Relaxed structures: Fm-3m K2SiF6(110) on P42/mnm SnO2(100)

1 cell of K2SiF6(110) on 3 of SnO2(100), with [1-10] along [01-1]; the film is strained by +4.1% and −0.7% in the plane and −0.8% along its normal. The learned potential PET-MAD placed the film on the substrate, for up to three pairs of terminations. DFT then relaxed up to 6 Å on each side of the interface, with the rest of the substrate held and the rest of the film rigid, and the same atoms of each slab alone.

The interface (42 F, 14 K, 48 O, 7 Si and 24 Sn atoms), relaxed in r2SCAN+rVV10:
135
Lattice="3.2048 4.7519 0 -6.4097 4.7519 0 0 0 53.76" pbc="T T F"
O -0.001 1.725 7.369
O -3.206 6.477 7.369
O -0.001 6.477 7.369
Sn -1.603 2.321 8.403
Sn -4.808 7.073 8.403
Sn -1.603 7.073 8.403
O -3.205 3.425 9.262
O 0 3.425 9.262
O -3.205 8.177 9.262
O -4.809 5.725 9.92
O -1.604 5.725 9.92
O 1.601 5.725 9.92
Sn -0.001 0.005 10.805
Sn -3.206 4.757 10.805
Sn -0.001 4.757 10.805
O -4.809 3.822 11.712
O -1.604 3.822 11.712
O 1.601 3.822 11.712
O 0 1.451 12.264
O -3.205 6.203 12.264
O 0 6.203 12.264
Sn -1.602 2.376 13.177
Sn 1.602 2.376 13.177
Sn -1.602 7.128 13.177
O -3.205 3.299 14.1
O 0 3.3 14.1
O -3.205 8.052 14.1
O -4.807 5.676 14.629
O -1.602 5.676 14.629
O 1.602 5.676 14.629
Sn 0 0 15.553
Sn -3.205 4.752 15.553
Sn 0 4.752 15.553
O -4.807 3.828 16.476
O -1.602 3.828 16.476
O 1.602 3.828 16.476
O 0 1.452 17.005
O -3.205 6.204 17.005
O 0 6.204 17.005
Sn -1.602 2.376 17.929
Sn 1.602 2.376 17.929
Sn -1.602 7.128 17.929
O -3.205 3.299 18.852
O 0 3.3 18.852
O -3.205 8.052 18.852
O -4.807 5.676 19.381
O -1.602 5.676 19.381
O 1.602 5.676 19.381
Sn 0 0 20.305
Sn -3.205 4.752 20.305
Sn 0 4.752 20.305
O -4.81 3.823 21.223
O -1.605 3.833 21.221
O 1.606 3.813 21.201
O -0.012 1.445 21.763
O -3.195 6.189 21.77
O -0.003 6.194 21.776
Sn -1.602 2.412 22.686
Sn -4.81 7.12 22.654
Sn -1.604 7.114 22.686
O 0.036 3.37 23.539
O -3.237 3.349 23.564
O -3.21 8.079 23.567
O 1.591 5.767 24.146
O -4.792 5.797 24.201
O -1.626 5.801 24.294
Sn -3.214 9.48 24.998
Sn -3.187 4.649 25.133
Sn -0.004 4.716 25.083
O -1.544 3.692 25.831
O -4.868 4.175 26.126
O 1.622 4.284 26.194
F -0.707 6.49 26.987
F -2.801 5.359 27.307
K -1.534 2.297 28.098
F -2.66 7.443 28.295
Si -1.654 6.112 28.354
F -0.724 4.722 28.523
K -4.871 4.919 28.702
F -0.61 6.979 29.361
F -2.544 5.555 29.706
F 0.544 2.351 30.046
F 2.321 5.18 30.071
F -1.558 2.444 31.208
K -0.251 4.944 31.207
Si -0.214 1.441 31.267
F -5.257 5.176 31.336
K -3.413 7.468 31.276
F 0.487 2.436 32.446
F 2.261 5.25 32.47
F -2.51 5.221 32.839
F -1.117 7.183 32.842
K -1.816 2.675 34.044
K -5.019 4.977 34.04
F -0.432 5.232 34.041
Si -1.815 6.202 34.042
F -3.197 7.17 34.042
F -2.513 5.22 35.242
F -1.117 7.18 35.246
F 0.485 2.431 35.613
F 2.297 5.221 35.611
Si -0.212 1.45 36.814
F -1.595 2.418 36.814
K -0.212 4.977 36.812
F -5.239 5.232 36.813
K -3.418 7.427 36.816
F 0.485 2.429 38.018
F 2.295 5.22 38.014
F -2.51 5.221 38.383
F -1.117 7.183 38.386
K -1.816 2.675 39.588
K -5.019 4.977 39.584
F -0.432 5.232 39.585
Si -1.815 6.202 39.586
F -3.197 7.17 39.586
F -2.513 5.22 40.786
F -1.117 7.18 40.79
F 0.475 2.437 41.248
F 2.298 5.219 41.24
Si -0.216 1.448 42.435
F -1.599 2.428 42.433
K -0.231 4.99 42.395
F -5.245 5.22 42.428
K -3.406 7.41 42.393
F 0.466 2.419 43.65
F 2.303 5.22 43.642
F -2.499 5.216 43.96
F -1.145 7.183 43.961
K -1.913 2.784 45.137
K -4.942 4.866 45.129
F -3.218 7.166 45.147
F -0.43 5.235 45.154
Si -1.825 6.201 45.202
F -2.527 5.19 46.339
F -1.128 7.213 46.34

The strained slab of Fm-3m K2SiF6(110) alone (42 F, 14 K and 7 Si atoms), relaxed in r2SCAN+rVV10:
63
Lattice="3.2048 4.7519 0 -6.4097 4.7519 0 0 0 33.6" pbc="T T F"
F -2.513 5.189 7.299
F -1.118 7.216 7.299
Si -1.814 6.202 8.433
K -1.904 2.788 8.49
K -4.929 4.865 8.491
F -0.419 5.238 8.488
F -3.209 7.166 8.493
F -2.491 5.215 9.678
F -1.135 7.188 9.678
F 0.475 2.428 9.98
F 2.312 5.222 9.983
Si -0.208 1.45 11.19
F -1.593 2.426 11.195
K -0.222 4.985 11.219
F -5.233 5.226 11.195
K -3.398 7.418 11.222
F 0.482 2.436 12.384
F 2.308 5.218 12.386
F -2.501 5.222 12.825
F -1.109 7.184 12.827
K -1.807 2.676 14.03
K -5.01 4.978 14.026
F -0.423 5.233 14.027
Si -1.806 6.202 14.028
F -3.188 7.171 14.028
F -2.504 5.221 15.228
F -1.108 7.181 15.232
F 0.494 2.432 15.599
F 2.306 5.222 15.597
Si -0.203 1.451 16.8
F -1.586 2.419 16.8
K -0.203 4.978 16.798
F -5.23 5.233 16.799
K -3.409 7.428 16.802
F 0.494 2.429 18.003
F 2.304 5.221 18
F -2.501 5.222 18.369
F -1.109 7.184 18.371
K -1.807 2.676 19.574
K -5.01 4.978 19.57
F -0.423 5.233 19.57
Si -1.806 6.202 19.572
F -3.188 7.171 19.572
F -2.504 5.221 20.772
F -1.108 7.181 20.776
F 0.484 2.438 21.234
F 2.307 5.22 21.226
Si -0.207 1.449 22.42
F -1.59 2.428 22.419
K -0.223 4.991 22.381
F -5.236 5.221 22.414
K -3.398 7.411 22.379
F 0.475 2.42 23.636
F 2.312 5.221 23.628
F -2.49 5.217 23.946
F -1.136 7.184 23.947
K -1.904 2.785 25.122
K -4.933 4.867 25.115
F -0.422 5.235 25.14
F -3.209 7.167 25.133
Si -1.816 6.201 25.188
F -2.518 5.191 26.325
F -1.119 7.213 26.326
